Relaxed structures from a DFT study of a free-standing (-101) film of 8 cation layers cut from monoclinic (P21/c) Hf0.5Zr0.5O2; Hf and Zr in alternate planes, with 3 × (O replaced by NH) on each face per 35 Å² cell

They can include metastable forms, forms that only their symmetry keeps from distorting, and reference structures, such as a clean host or a free molecule. Many lattices were held, and may come from another functional. Learned potentials proposed many of the starting structures, and made any amorphous part.

A film (6 H, 8 Hf, 6 N, 26 O and 8 Zr atoms), relaxed in r2SCAN+rVV10:
54
Lattice="5.2088 0 0 0 6.7262 0 0 0 31.7" pbc="T T F"
H 0.345 2.659 6.997
H 1.713 2.591 7.899
N 0.695 2.63 7.953
H 3.024 6.136 8.003
N 3.724 6.112 8.739
O 1.033 6.031 8.917
Zr 5.033 4.374 9.244
Hf 5.012 1.013 9.281
O 3.726 2.658 9.288
O 1.489 1.293 10.339
Zr 2.338 6.04 10.53
N 1.263 4.124 10.723
O 3.888 4.595 11.021
Hf 2.747 2.703 11.133
O 3.988 0.805 11.165
O 1.115 6.259 12.234
Hf 0.237 4.37 12.599
O 1.318 2.414 12.815
O 3.936 2.789 12.907
Zr 5.04 0.873 13.094
O 4.115 5.752 13.487
O 1.559 4.525 14.173
Zr 2.416 2.621 14.626
O 1.329 0.646 14.784
O 3.918 1.095 14.941
Hf 2.828 5.874 15.085
O 3.684 3.989 15.524
O 1.078 2.749 16.176
Hf 0.223 0.864 16.615
O 1.313 5.642 16.759
O 3.932 6.092 16.917
Zr 5.02 4.117 17.076
O 4.163 2.213 17.528
O 1.51 0.986 18.213
Zr 2.434 5.864 18.606
O 1.33 3.948 18.794
O 3.92 4.323 18.886
Hf 2.84 2.367 19.102
O 3.719 0.478 19.465
O 1.382 5.931 20.537
Hf 0.141 4.032 20.567
O 1.282 2.14 20.678
N 3.865 2.613 20.977
Zr 4.94 0.695 21.171
O 4.092 5.443 21.364
O 1.118 4.077 22.413
Hf 2.405 5.723 22.42
Zr 2.426 2.362 22.456
O 3.634 0.705 22.784
N 1.117 0.625 22.962
H 0.416 0.6 23.697
N 3.298 4.105 23.746
H 4.316 4.144 23.797
H 2.95 4.076 24.703

A film (6 H, 8 Hf, 6 N, 26 O and 8 Zr atoms), relaxed in r2SCAN+rVV10:
54
Lattice="5.2088 0 0 0 6.7262 0 0 0 31.7" pbc="T T F"
H 0.366 2.671 6.99
N 0.713 2.641 7.948
H 1.731 2.602 7.898
H 3.042 6.147 7.995
N 3.74 6.123 8.733
O 1.048 6.041 8.911
Zr 5.048 4.384 9.239
Hf 5.029 1.024 9.274
O 3.742 2.669 9.282
O 1.506 1.304 10.331
Zr 2.354 6.051 10.523
N 1.281 4.135 10.716
O 3.905 4.605 11.016
Hf 2.764 2.713 11.127
O 4.004 0.815 11.159
O 1.13 6.269 12.226
Hf 0.255 4.379 12.592
O 1.334 2.422 12.808
O 3.953 2.798 12.902
Zr 5.056 0.881 13.089
O 4.135 5.759 13.485
O 1.581 4.535 14.162
Zr 2.432 2.63 14.619
O 1.348 0.653 14.776
O 3.935 1.102 14.939
Hf 2.846 5.881 15.082
O 3.695 3.995 15.526
O 1.085 2.758 16.159
Hf 0.241 0.871 16.606
O 1.329 5.65 16.751
O 3.953 6.098 16.918
Zr 5.036 4.123 17.075
O 4.186 2.217 17.534
O 1.54 0.995 18.195
Zr 2.447 5.868 18.601
O 1.349 3.949 18.766
O 3.938 4.328 18.897
Hf 2.853 2.375 19.099
O 3.731 0.487 19.483
O 1.383 5.908 20.497
O 1.277 2.174 20.647
Hf 0.178 4.043 20.56
N 3.872 2.608 20.995
Zr 4.965 0.714 21.169
O 4.106 5.464 21.372
O 1.147 4.09 22.413
Hf 2.449 5.741 22.426
Zr 2.457 2.362 22.46
O 1.194 0.624 22.736
N 3.69 0.729 23.059
H 4.521 0.616 23.633
N 3.304 4.116 23.76
H 4.32 4.146 23.84
H 2.938 4.078 24.71

A film (6 H, 8 Hf, 6 N, 26 O and 8 Zr atoms), relaxed in r2SCAN+rVV10:
54
Lattice="5.2088 0 0 0 6.7262 0 0 0 31.7" pbc="T T F"
H 0.324 2.671 6.986
N 0.693 2.633 7.935
H 1.708 2.603 7.852
H 1.912 6.136 8.062
N 1.082 6.02 8.637
O 3.794 6.128 8.961
Zr 5.056 4.388 9.235
Hf 5.049 1.01 9.271
O 3.747 2.66 9.284
O 1.497 1.285 10.324
Zr 2.356 6.034 10.526
N 1.263 4.141 10.699
O 3.876 4.574 11.048
Hf 2.777 2.705 11.136
O 3.982 0.842 11.201
O 1.119 6.264 12.208
Hf 0.243 4.375 12.596
O 1.328 2.422 12.798
O 3.948 2.802 12.931
Zr 5.046 0.882 13.095
O 4.142 5.755 13.504
O 1.58 4.536 14.156
Zr 2.426 2.628 14.62
O 1.345 0.653 14.776
O 3.928 1.1 14.947
Hf 2.84 5.879 15.091
O 3.677 3.991 15.544
O 1.072 2.759 16.156
Hf 0.235 0.871 16.609
O 1.323 5.65 16.753
O 3.948 6.098 16.925
Zr 5.03 4.122 17.081
O 4.185 2.214 17.544
O 1.538 0.995 18.195
Zr 2.441 5.868 18.605
O 1.343 3.948 18.77
O 3.932 4.327 18.903
Hf 2.848 2.374 19.105
O 3.724 0.485 19.491
O 1.377 5.907 20.501
Hf 0.173 4.042 20.564
O 1.272 2.173 20.651
N 3.867 2.607 21
Zr 4.96 0.712 21.174
O 4.101 5.462 21.377
O 1.142 4.088 22.417
Hf 2.444 5.739 22.43
Zr 2.452 2.361 22.464
O 1.189 0.623 22.74
N 3.685 0.727 23.063
H 4.517 0.614 23.636
N 3.298 4.116 23.764
H 4.314 4.146 23.845
H 2.932 4.078 24.714

A film (6 H, 8 Hf, 6 N, 26 O and 8 Zr atoms), relaxed in r2SCAN+rVV10:
54
Lattice="5.2088 0 0 0 6.7262 0 0 0 31.7" pbc="T T F"
H 0.327 2.65 6.991
N 0.696 2.613 7.94
H 1.711 2.583 7.857
H 1.915 6.116 8.067
N 1.085 6.001 8.642
O 3.797 6.108 8.965
Zr 5.06 4.368 9.24
Hf 5.053 0.99 9.277
O 3.751 2.64 9.29
O 1.501 1.265 10.329
Zr 2.36 6.014 10.531
N 1.267 4.12 10.703
Hf 2.781 2.684 11.142
O 3.88 4.554 11.055
O 3.985 0.822 11.206
O 1.121 6.243 12.211
Hf 0.247 4.355 12.601
O 1.332 2.402 12.802
O 3.952 2.78 12.939
Zr 5.051 0.859 13.101
O 4.147 5.733 13.512
O 1.589 4.516 14.158
Zr 2.432 2.608 14.624
O 1.351 0.635 14.775
O 3.933 1.074 14.959
Hf 2.841 5.856 15.101
O 3.681 3.973 15.554
O 1.079 2.741 16.16
Hf 0.239 0.854 16.61
O 1.329 5.634 16.753
O 3.953 6.073 16.95
Zr 5.034 4.091 17.097
O 4.198 2.19 17.554
O 1.57 0.977 18.178
Zr 2.477 5.855 18.601
O 1.363 3.966 18.761
O 3.945 4.291 18.931
Hf 2.817 2.356 19.133
O 3.725 0.492 19.524
Hf 0.229 4.013 20.578
O 1.405 5.881 20.554
N 1.309 2.139 20.708
O 3.902 2.629 20.988
Zr 5.013 0.656 21.166
O 4.121 5.384 21.394
Zr 2.321 2.334 22.476
O 1.12 4.104 22.481
Hf 2.466 5.712 22.461
O 3.644 0.733 22.713
N 1.129 0.6 23.042
H 0.39 0.529 23.735
N 3.343 4.11 23.746
H 4.363 4.127 23.775
H 3.016 4.037 24.709
